Relaxed structures from a DFT study of these cases:
- a regular Si-Si bond with added 2 H near the interface of SiO2 on Si(001) (model 2)
- a regular Si-Si bond near the interface of SiO2 on Si(001) (model 2)

They can include metastable forms and reference structures, such as a clean host or a free molecule. Learned potentials proposed many of the starting structures, and made any amorphous part.

A periodic cell (H8O84Si167), relaxed in r2SCAN:
259
Lattice="12.1738 0 0 0 12.1738 0 0.0833 -0.0539 29.9199" pbc="T T T"
H 12.117 8.175 0.057
Si 9.067 6.949 0.212
Si 7.027 10.747 0.537
Si 4.106 5.242 0.668
O 7.848 7.932 0.662
Si 0.935 0.404 0.811
O 8.599 5.574 0.928
H 3.528 1.231 1.106
Si 10.06 3.006 1.088
O 3.85 6.792 1.058
Si 11.161 7.753 1.095
O 2.042 11.418 1.142
Si 4.913 1.759 1.215
Si 0.023 4.096 1.22
Si 10.908 11.642 1.253
Si 7.31 8.842 1.938
O 2.977 9.094 1.887
Si 6.142 0.051 2.211
Si 8.729 4.587 2.23
Si 1.13 2.33 2.295
Si 4.733 3.754 2.372
Si 3.532 7.644 2.416
Si 9.916 1.147 2.478
Si 12.049 6.064 2.466
Si 10.988 9.655 2.464
Si 2.507 10.56 2.456
Si 6.734 4.271 3.536
Si 5.581 7.997 3.505
Si 7.923 0.661 3.634
Si 9.025 9.189 3.619
Si 4.347 11.493 3.615
Si 2.952 3 3.681
Si 1.788 6.67 3.707
Si 10.265 5.454 3.821
Si 0.629 10.22 3.829
Si 11.642 1.808 3.872
Si 6.122 6.125 4.898
Si 3.67 1.159 4.979
Si 7.301 2.476 4.993
Si 9.628 7.348 5.042
Si 4.93 9.71 5.016
Si 8.483 10.994 5.016
Si 2.382 4.832 5.054
Si 0.04 12.103 5.13
Si 10.964 3.649 5.157
Si 1.21 8.425 5.167
Si 4.282 5.478 6.309
Si 1.885 0.558 6.42
Si 5.479 1.828 6.355
Si 9.106 3.03 6.429
Si 7.849 6.704 6.407
Si 11.488 7.886 6.432
Si 3.091 9.088 6.401
Si 6.696 10.357 6.403
Si 10.324 11.541 6.404
Si 0.605 4.263 6.489
Si 6.09 0.007 7.741
Si 4.869 3.66 7.719
Si 3.667 7.269 7.748
Si 9.732 1.191 7.772
Si 1.234 2.39 7.777
Si 8.495 4.871 7.765
Si 12.128 6.086 7.816
Si 7.272 8.532 7.772
Si 10.918 9.728 7.778
Si 2.468 10.91 7.773
Si 7.917 0.572 9.12
Si 11.573 1.775 9.14
Si 3.048 3.042 9.116
Si 6.682 4.244 9.122
Si 1.813 6.718 9.12
Si 5.455 7.915 9.13
Si 9.098 9.12 9.137
Si 0.596 10.336 9.109
Si 4.281 11.561 9.111
Si 10.309 5.461 9.161
Si 3.651 1.195 10.471
Si 7.283 2.382 10.463
Si 10.936 3.607 10.481
Si 2.41 4.878 10.461
Si 6.094 6.095 10.468
Si 9.715 7.314 10.5
Si 1.191 8.542 10.497
Si 4.866 9.755 10.492
Si 8.527 10.941 10.517
Si 12.177 12.122 10.532
Si 5.469 1.761 11.838
Si 9.107 2.954 11.819
Si 0.575 4.281 11.828
Si 4.26 5.477 11.789
Si 3.009 9.208 11.832
Si 1.851 0.582 11.869
Si 7.899 6.716 11.857
Si 11.525 7.943 11.872
Si 6.694 10.35 11.861
Si 10.359 11.487 11.924
Si 1.23 2.451 13.145
Si 4.862 3.619 13.119
Si 8.467 4.804 13.099
Si 3.635 7.344 13.071
Si 9.714 1.148 13.235
Si 12.058 6.095 13.191
Si 7.342 8.574 13.241
Si 2.44 10.969 13.334
Si 6.039 12.123 13.267
Si 10.958 9.685 13.389
Si 1.801 6.761 14.376
Si 5.437 7.956 14.443
Si 11.594 1.835 14.484
Si 3.072 3.031 14.488
Si 6.672 4.206 14.473
Si 10.185 5.434 14.523
Si 7.873 0.519 14.609
Si 9.107 9.108 14.791
Si 0.628 10.388 14.766
Si 4.281 11.501 14.759
Si 2.51 4.975 15.667
Si 6.101 6.117 15.692
Si 10.96 3.646 15.829
Si 7.389 2.444 15.856
H 11.082 7.413 15.864
Si 1.523 8.504 15.949
Si 12.165 0.175 16.034
Si 3.673 1.29 15.961
Si 9.107 6.993 15.962
Si 4.992 9.585 16.112
Si 8.524 11.002 16.171
O 7.534 6.608 16.355
Si 0.623 4.535 16.977
Si 4.149 6.002 17.029
Si 11.991 7.476 17.057
Si 5.566 1.984 17.207
Si 9.341 2.614 17.2
Si 10.119 0.294 17.262
H 9.655 6.848 17.319
Si 3.424 8.275 17.312
Si 1.806 0.944 17.352
O 0.132 5.986 17.632
Si 6.836 9.971 17.557
O 5.311 3.323 18.097
O 6.021 0.84 18.26
O 11.323 8.317 18.252
H 2.171 11.995 18.252
Si 1.466 3.03 18.525
O 9.12 3.371 18.663
Si 4.276 4.401 18.716
O 3.1 8.563 18.904
Si 6.045 11.599 19.027
O 2.895 3.619 19.075
O 9.861 10.201 19.242
Si 7.365 8.381 19.347
O 8.918 7.832 19.403
Si 10.304 8.674 19.439
Si 10.484 11.683 19.427
O 6.335 7.113 19.491
O 4.552 11.345 19.623
O 0.471 2.938 19.802
O 12.062 11.685 19.859
O 4.91 4.957 20.095
Si 8.905 3.214 20.264
O 7.078 11.705 20.277
O 7.881 1.997 20.536
Si 3.017 8.339 20.508
Si 5.448 6.375 20.649
H 7.153 9.192 20.568
O 9.659 0.119 20.684
O 2.343 0.033 20.789
O 11.122 8.604 20.814
O 1.536 7.843 20.924
O 10.319 2.89 20.974
O 8.266 4.513 20.996
O 4.167 7.306 21.004
Si 3.671 11.28 20.974
Si 8.12 0.484 21.052
Si 11.902 2.747 21.215
O 3.249 9.75 21.245
Si 0.767 12.102 21.169
Si 0.097 7.865 21.666
O 0.179 1.302 21.776
O 11.761 6.339 21.78
O 6.351 6.011 21.948
O 4.572 11.755 22.22
O 0.142 3.828 22.324
Si 7.364 4.794 22.325
O 0.675 10.968 22.288
H 7.932 0.352 22.498
O 6.594 3.426 22.76
Si 12.034 5.277 22.953
O 0.13 8.607 23.117
Si 0.065 10.175 23.536
O 8.265 5.219 23.608
O 1.175 5.784 23.722
Si 4.608 0.017 23.77
O 4.975 1.584 23.777
O 10.726 10.711 23.776
O 10.833 5.313 24.016
Si 6.134 2.645 24.106
O 3.15 11.904 24.412
Si 9.454 4.784 24.624
O 5.722 11.396 24.614
O 9.587 3.168 24.724
O 7.361 1.848 24.819
O 8.219 10.64 24.762
O 6.338 8.878 24.95
O 0.982 10.445 24.852
O 3.256 5.197 25.018
O 5.618 6.354 24.957
Si 9.745 11.082 25.011
O 5.523 3.743 25.111
O 9.696 0.527 25.212
Si 1.673 5.393 25.193
Si 6.74 10.393 25.341
Si 8.866 1.906 25.43
Si 4.763 5.096 25.508
Si 2.395 10.956 25.476
O 0.99 3.969 25.607
Si 6.066 7.601 25.882
O 3.332 9.697 25.87
O 9.23 5.442 26.09
O 1.302 6.611 26.201
O 10.318 10.168 26.214
O 2.92 2.44 26.58
O 7.403 7.24 26.715
O 0.458 1.548 26.813
Si 1.384 2.903 26.771
O 4.88 7.911 26.938
O 2.144 11.733 26.868
O 8.794 2.22 27.012
O 6.682 10.544 26.973
O 4.743 5.17 27.125
H 3.633 2.666 27.188
Si 8.295 6.019 27.279
Si 3.746 8.996 27.281
O 12.03 8.496 27.493
Si 1.107 7.427 27.589
Si 11.133 9.865 27.566
Si 0.907 0.22 27.664
O 7.317 4.813 27.77
O 12.004 11.204 27.85
O 2.44 8.296 27.926
O 5.436 2.924 28.083
O 1.133 3.69 28.145
Si 5.781 4.514 28.161
O 5.512 0.299 28.258
O 4.423 10.062 28.309
Si 5.84 10.872 28.349
O 9.284 0.143 28.489
Si 8.886 1.714 28.528
O 9.164 6.592 28.525
O 0.933 6.279 28.736
O 10.005 9.777 28.753
Si 5.87 1.677 29.038
O 1.282 0.731 29.159
O 7.465 1.823 29.286
Si 1.314 4.783 29.299
O 9.887 2.639 29.396
O 5.498 5.128 29.62
Si 9.394 11.085 29.578
O 2.888 4.707 29.745

A periodic cell (H8O84Si167, charge +1, net moment 1 μB), relaxed in r2SCAN:
259
Lattice="12.1738 0 0 0 12.1738 0 0.0833 -0.0539 29.9199" pbc="T T T"
H 12.128 8.184 0.052
Si 9.071 6.96 0.2
Si 7.03 10.757 0.53
Si 4.106 5.25 0.658
O 7.851 7.942 0.654
Si 0.931 0.416 0.813
O 8.604 5.584 0.917
O 3.846 6.799 1.048
H 3.525 1.237 1.101
Si 10.064 3.016 1.09
Si 11.164 7.763 1.083
O 2.039 11.428 1.137
Si 4.91 1.767 1.207
Si 0.026 4.106 1.214
Si 10.907 11.652 1.252
Si 7.311 8.849 1.927
O 2.976 9.102 1.879
Si 6.143 0.059 2.202
Si 8.728 4.598 2.218
Si 1.128 2.34 2.293
Si 4.73 3.762 2.362
Si 3.53 7.652 2.403
Si 2.507 10.568 2.446
Si 9.914 1.155 2.477
Si 12.048 6.074 2.457
Si 10.988 9.662 2.455
Si 6.731 4.277 3.522
Si 5.58 8.002 3.492
Si 7.921 0.667 3.626
Si 9.025 9.194 3.608
Si 4.348 11.5 3.603
Si 2.951 3.007 3.672
Si 1.788 6.678 3.696
Si 10.264 5.464 3.81
Si 0.628 10.226 3.819
Si 11.64 1.817 3.867
Si 6.118 6.128 4.882
Si 3.668 1.163 4.965
Si 7.297 2.482 4.98
Si 2.381 4.839 5.04
Si 9.627 7.356 5.03
Si 4.928 9.714 5.003
Si 8.48 10.997 5.005
Si 10.959 3.659 5.147
Si 0.038 12.109 5.118
Si 1.211 8.431 5.157
Si 5.476 1.831 6.339
Si 4.279 5.48 6.295
Si 1.882 0.564 6.405
Si 9.1 3.037 6.415
Si 7.845 6.707 6.388
Si 11.488 7.888 6.418
Si 3.091 9.093 6.389
Si 6.694 10.36 6.392
Si 10.323 11.543 6.39
Si 0.605 4.272 6.473
Si 6.084 0.011 7.726
Si 4.865 3.659 7.704
Si 8.488 4.879 7.749
Si 3.665 7.27 7.732
Si 9.727 1.196 7.75
Si 1.234 2.398 7.757
Si 12.129 6.09 7.803
Si 7.264 8.529 7.754
Si 10.922 9.729 7.763
Si 2.466 10.917 7.756
Si 7.911 0.583 9.099
Si 11.571 1.78 9.11
Si 3.047 3.037 9.102
Si 6.674 4.255 9.103
Si 10.308 5.457 9.141
Si 1.816 6.714 9.107
Si 5.449 7.916 9.118
Si 9.096 9.115 9.107
Si 0.601 10.334 9.096
Si 4.273 11.57 9.098
Si 7.282 2.4 10.44
Si 2.418 4.873 10.444
Si 3.649 1.197 10.471
Si 10.932 3.6 10.46
Si 6.077 6.095 10.462
Si 9.716 7.313 10.473
Si 1.202 8.537 10.487
Si 4.843 9.756 10.469
Si 8.515 10.936 10.474
Si 12.18 12.131 10.498
Si 5.473 1.8 11.822
Si 9.104 2.953 11.805
Si 0.586 4.248 11.793
Si 4.247 5.477 11.801
Si 7.899 6.718 11.825
Si 11.53 7.932 11.844
Si 3.013 9.192 11.845
Si 6.667 10.374 11.811
Si 1.843 0.563 11.863
Si 10.35 11.495 11.858
Si 1.234 2.431 13.135
Si 4.872 3.641 13.145
Si 8.477 4.818 13.083
Si 12.102 6.074 13.138
Si 3.636 7.334 13.109
Si 6.04 -0.02 13.218
Si 9.689 1.119 13.199
Si 7.306 8.592 13.17
Si 10.972 9.71 13.315
Si 2.428 10.947 13.343
Si 11.581 1.761 14.426
Si 1.789 6.71 14.4
Si 3.071 3.017 14.495
Si 6.702 4.24 14.496
Si 10.265 5.38 14.471
Si 5.458 7.95 14.461
Si 7.85 0.521 14.598
Si 9.07 9.227 14.65
Si 4.285 11.548 14.705
Si 0.588 10.367 14.775
Si 9.168 7.1 15.647
Si 2.52 4.942 15.704
Si 6.229 6.169 15.749
Si 10.941 3.538 15.771
Si 7.379 2.449 15.854
Si 12.136 0.146 16.032
Si 3.667 1.283 15.976
Si 1.243 8.378 15.973
Si 4.987 9.654 15.981
Si 8.457 10.992 16.175
O 7.749 6.647 16.353
H 10.2 7.378 16.836
Si 0.592 4.376 16.933
Si 4.234 5.918 17.055
Si 5.577 1.951 17.224
Si 9.326 2.58 17.198
Si 10.089 0.265 17.265
Si 11.811 7.289 17.296
Si 1.802 0.865 17.356
O 11.971 5.717 17.536
Si 6.75 9.902 17.56
Si 2.777 7.662 17.727
O 6.088 0.752 18.181
O 5.349 3.224 18.214
H 2.168 11.885 18.216
H 1.818 6.674 18.337
Si 1.46 2.937 18.535
O 9.136 3.355 18.652
Si 4.284 4.321 18.747
O 11.48 7.977 18.694
O 3.139 8.61 19.018
Si 6.023 11.557 19.028
O 2.885 3.554 19.054
O 10.028 10.104 19.104
O 8.905 7.816 19.414
Si 7.332 8.335 19.363
Si 10.516 11.623 19.409
O 6.295 7.077 19.525
Si 10.309 8.611 19.613
O 4.528 11.402 19.635
O 0.462 2.875 19.803
O 12.082 11.693 19.867
O 4.835 4.945 20.13
Si 8.905 3.164 20.253
O 7.069 11.641 20.263
O 7.906 1.919 20.481
Si 3.014 8.381 20.635
H 7.139 9.17 20.567
O 9.642 -0.03 20.669
Si 5.401 6.349 20.696
O 2.336 0.032 20.82
Si 8.122 0.415 21.035
O 10.31 2.822 20.967
O 8.254 4.458 20.98
O 1.495 7.979 21.024
Si 3.69 11.323 21.015
O 4.131 7.287 21.088
O 10.992 8.684 21.06
Si 11.893 2.717 21.225
Si 0.764 12.088 21.203
O 3.338 9.784 21.342
O 0.172 1.284 21.817
O 11.772 6.38 21.802
Si 0.062 7.925 21.791
O 6.343 5.965 21.957
O 4.6 11.851 22.228
O 0.124 3.846 22.284
Si 7.37 4.756 22.323
O 0.668 10.93 22.297
H 7.932 0.316 22.482
O 6.612 3.386 22.76
Si 12.042 5.283 22.95
O 0.133 8.617 23.259
O 8.282 5.205 23.584
Si 12.235 10.207 23.597
O 1.193 5.771 23.709
Si 4.612 0.057 23.798
O 4.957 1.624 23.849
O 10.725 10.758 23.791
O 10.844 5.314 24.014
Si 6.149 2.655 24.135
O 3.15 11.917 24.414
Si 9.462 4.787 24.621
O 5.724 11.419 24.623
O 9.595 3.173 24.729
O 7.372 1.846 24.837
O 8.221 10.67 24.771
O 5.607 6.391 24.949
O 6.342 8.903 24.946
O 0.972 10.521 24.899
O 3.27 5.186 25.011
Si 9.745 11.104 25.034
O 5.582 3.792 25.119
O 9.707 0.544 25.249
Si 1.687 5.391 25.188
Si 6.742 10.414 25.349
Si 8.875 1.92 25.45
Si 4.777 5.121 25.509
Si 2.406 10.99 25.504
O 0.993 3.971 25.598
Si 6.069 7.627 25.88
O 3.329 9.715 25.879
O 9.229 5.457 26.077
O 1.319 6.613 26.191
O 10.321 10.171 26.22
O 2.929 2.461 26.57
O 7.408 7.256 26.704
O 0.466 1.551 26.806
Si 1.389 2.908 26.765
O 4.891 7.936 26.942
O 2.18 11.765 26.9
O 8.796 2.25 27.026
O 6.682 10.555 26.979
O 4.751 5.195 27.125
H 3.634 2.662 27.195
Si 8.299 6.035 27.269
Si 3.748 9.011 27.287
O 12.038 8.499 27.484
Si 1.115 7.43 27.579
Si 11.146 9.869 27.566
Si 0.916 0.233 27.67
O 7.324 4.832 27.768
O 12.024 11.206 27.845
O 2.446 8.299 27.926
O 5.447 2.938 28.076
O 1.13 3.694 28.138
Si 5.789 4.53 28.156
O 5.514 0.314 28.255
O 4.421 10.078 28.318
Si 5.838 10.886 28.352
O 9.287 0.154 28.485
Si 8.888 1.725 28.535
O 9.171 6.608 28.514
O 0.934 6.283 28.727
O 10.02 9.786 28.757
Si 5.875 1.691 29.034
O 1.27 0.755 29.166
O 7.468 1.83 29.296
Si 1.316 4.788 29.289
O 9.894 2.645 29.402
O 5.503 5.135 29.62
Si 9.399 11.094 29.571
O 2.89 4.71 29.735

A periodic cell (H8O84Si167, charge +2), relaxed in r2SCAN:
259
Lattice="12.1738 0 0 0 12.1738 0 0.0833 -0.0539 29.9199" pbc="T T T"
H 12.134 8.185 0.056
Si 9.071 6.961 0.199
Si 7.027 10.757 0.524
Si 4.101 5.25 0.654
O 7.852 7.944 0.654
Si 0.928 0.415 0.809
O 8.602 5.588 0.92
O 3.838 6.798 1.05
H 3.52 1.235 1.106
Si 10.062 3.017 1.087
Si 11.164 7.764 1.081
O 2.035 11.429 1.14
Si 4.905 1.766 1.204
Si 0.024 4.106 1.211
Si 10.904 11.653 1.251
Si 7.308 8.852 1.922
O 2.972 9.103 1.885
Si 6.141 0.06 2.196
Si 8.725 4.597 2.216
Si 1.124 2.34 2.29
Si 4.725 3.762 2.36
Si 3.526 7.651 2.403
Si 2.504 10.569 2.446
Si 9.911 1.156 2.476
Si 12.044 6.074 2.455
Si 10.985 9.662 2.454
Si 6.726 4.277 3.518
Si 5.577 8.003 3.488
Si 7.916 0.668 3.622
Si 9.021 9.196 3.605
Si 4.347 11.502 3.601
Si 2.946 3.007 3.669
Si 1.782 6.677 3.695
Si 10.261 5.464 3.808
Si 0.623 10.227 3.819
Si 11.636 1.818 3.866
Si 6.114 6.128 4.878
Si 3.665 1.165 4.963
Si 7.293 2.484 4.976
Si 2.377 4.839 5.039
Si 9.623 7.356 5.027
Si 4.926 9.714 4.998
Si 8.477 10.999 5.001
Si 10.956 3.661 5.146
Si 0.035 12.111 5.117
Si 1.208 8.431 5.155
Si 5.473 1.833 6.337
Si 4.276 5.481 6.291
Si 1.877 0.567 6.403
Si 9.094 3.039 6.412
Si 7.84 6.708 6.384
Si 11.483 7.89 6.414
Si 3.088 9.095 6.385
Si 6.69 10.362 6.387
Si 10.316 11.546 6.387
Si 0.6 4.274 6.473
Si 6.08 0.013 7.72
Si 9.725 1.199 7.748
Si 4.86 3.661 7.701
Si 8.483 4.881 7.747
Si 3.662 7.27 7.726
Si 7.261 8.531 7.749
Si 1.23 2.401 7.755
Si 12.123 6.095 7.802
Si 10.92 9.732 7.758
Si 2.462 10.919 7.751
Si 7.904 0.584 9.096
Si 11.566 1.784 9.108
Si 3.043 3.041 9.099
Si 6.669 4.258 9.102
Si 10.301 5.459 9.141
Si 1.814 6.718 9.103
Si 5.445 7.918 9.111
Si 9.091 9.115 9.102
Si 0.596 10.339 9.091
Si 4.268 11.576 9.091
Si 7.281 2.401 10.438
Si 2.412 4.875 10.442
Si 3.642 1.2 10.464
Si 10.931 3.605 10.458
Si 6.071 6.1 10.458
Si 9.714 7.323 10.475
Si 1.196 8.541 10.479
Si 4.836 9.759 10.456
Si 8.52 10.939 10.467
Si 12.177 12.135 10.494
Si 5.461 1.812 11.814
Si 9.103 2.956 11.799
Si 0.584 4.25 11.793
Si 4.244 5.478 11.796
Si 7.893 6.711 11.827
Si 11.531 7.933 11.843
Si 3.008 9.2 11.834
Si 6.657 10.377 11.801
Si 1.839 0.57 11.86
Si 10.348 11.498 11.859
Si 1.23 2.434 13.138
Si 4.868 3.648 13.148
Si 8.479 4.817 13.085
Si 12.101 6.075 13.139
Si 3.617 7.338 13.091
Si 6.059 -0.009 13.199
Si 9.695 1.128 13.194
Si 7.326 8.612 13.163
Si 10.983 9.714 13.311
Si 2.419 10.946 13.333
Si 11.579 1.763 14.431
Si 1.788 6.708 14.404
Si 5.45 7.92 14.446
Si 3.067 3.022 14.495
Si 6.703 4.242 14.496
Si 10.267 5.376 14.472
Si 7.853 0.536 14.596
Si 9.083 9.227 14.649
Si 4.27 11.587 14.693
Si 0.591 10.371 14.784
Si 9.175 7.098 15.644
Si 2.52 4.942 15.71
Si 10.941 3.538 15.78
Si 6.24 6.164 15.765
Si 5.204 9.741 15.842
Si 7.38 2.457 15.861
Si 12.129 0.146 16.037
Si 3.662 1.303 15.992
Si 1.255 8.376 15.977
Si 8.47 11.004 16.156
O 7.754 6.657 16.358
H 10.216 7.397 16.822
Si 0.59 4.38 16.941
Si 4.239 5.904 17.066
Si 5.582 1.955 17.231
Si 9.325 2.586 17.21
Si 10.087 0.272 17.286
Si 11.817 7.3 17.297
Si 1.791 0.866 17.365
O 11.968 5.727 17.53
Si 6.774 9.892 17.59
Si 2.762 7.624 17.76
O 6.095 0.734 18.157
O 5.357 3.213 18.238
H 2.165 11.883 18.215
H 1.809 6.633 18.358
Si 1.455 2.94 18.548
O 9.131 3.362 18.657
O 11.492 8 18.687
Si 4.289 4.31 18.765
O 3.142 8.594 19.023
Si 6.016 11.563 19.035
O 2.887 3.546 19.057
O 10.004 10.097 19.117
O 8.924 7.788 19.414
Si 7.354 8.299 19.378
Si 10.504 11.612 19.43
O 6.302 7.061 19.534
Si 10.317 8.607 19.621
O 4.52 11.405 19.627
O 0.455 2.875 19.809
O 12.071 11.682 19.871
O 4.83 4.942 20.143
Si 8.899 3.164 20.261
O 7.066 11.636 20.262
O 7.9 1.915 20.471
Si 3.018 8.379 20.649
H 7.162 9.167 20.557
O 9.63 -0.036 20.685
Si 5.403 6.342 20.715
O 2.327 0.027 20.808
Si 8.111 0.417 21.045
O 10.305 2.811 20.966
O 8.25 4.456 20.986
O 1.499 7.974 21.028
Si 3.685 11.329 21.016
O 4.14 7.289 21.096
O 11.003 8.682 21.063
Si 11.887 2.712 21.235
Si 0.759 12.079 21.208
O 3.343 9.787 21.339
O 0.167 1.277 21.816
O 11.774 6.375 21.804
Si 0.068 7.918 21.803
O 6.348 5.963 21.969
O 4.596 11.864 22.22
O 0.119 3.841 22.288
Si 7.373 4.751 22.338
O 0.672 10.92 22.298
H 7.907 0.323 22.489
O 6.612 3.381 22.764
Si 12.043 5.28 22.958
O 0.136 8.612 23.266
O 8.288 5.203 23.591
Si 12.236 10.203 23.604
O 1.198 5.769 23.707
Si 4.611 0.057 23.797
O 10.727 10.757 23.791
O 4.955 1.624 23.852
O 10.847 5.313 24.02
Si 6.149 2.652 24.143
O 3.15 11.911 24.409
Si 9.468 4.782 24.631
O 5.728 11.415 24.608
O 9.599 3.168 24.731
O 7.374 1.84 24.836
O 8.223 10.666 24.766
O 6.343 8.901 24.942
O 0.974 10.519 24.903
O 3.275 5.185 25.007
O 5.614 6.387 24.951
Si 9.746 11.1 25.036
O 5.586 3.79 25.126
Si 1.693 5.388 25.188
O 9.709 0.54 25.253
Si 6.744 10.412 25.343
Si 8.876 1.916 25.453
Si 4.78 5.12 25.512
Si 2.41 10.987 25.506
O 0.998 3.969 25.595
Si 6.074 7.626 25.88
O 3.333 9.713 25.878
O 9.234 5.451 26.084
O 1.322 6.61 26.19
O 10.322 10.166 26.22
O 2.929 2.456 26.577
O 7.416 7.259 26.702
O 0.467 1.548 26.803
Si 1.389 2.905 26.763
O 4.897 7.935 26.943
O 2.183 11.764 26.901
O 8.79 2.249 27.028
O 6.68 10.559 26.973
O 4.749 5.195 27.128
H 3.634 2.671 27.198
Si 8.302 6.037 27.271
Si 3.751 9.007 27.287
O 12.041 8.497 27.486
Si 1.118 7.428 27.577
Si 11.149 9.867 27.566
Si 0.917 0.232 27.667
O 7.324 4.837 27.774
O 12.025 11.204 27.845
O 2.449 8.295 27.925
O 5.45 2.941 28.079
O 1.124 3.692 28.136
Si 5.789 4.533 28.159
O 5.511 0.315 28.255
O 4.42 10.076 28.318
Si 5.834 10.887 28.344
O 9.287 0.152 28.484
Si 8.886 1.723 28.535
O 9.175 6.609 28.516
O 0.934 6.283 28.728
O 10.023 9.784 28.758
Si 5.875 1.692 29.031
O 1.268 0.755 29.166
O 7.468 1.825 29.301
Si 1.314 4.788 29.283
O 9.893 2.642 29.403
O 5.501 5.137 29.624
Si 9.399 11.092 29.567
O 2.886 4.705 29.735
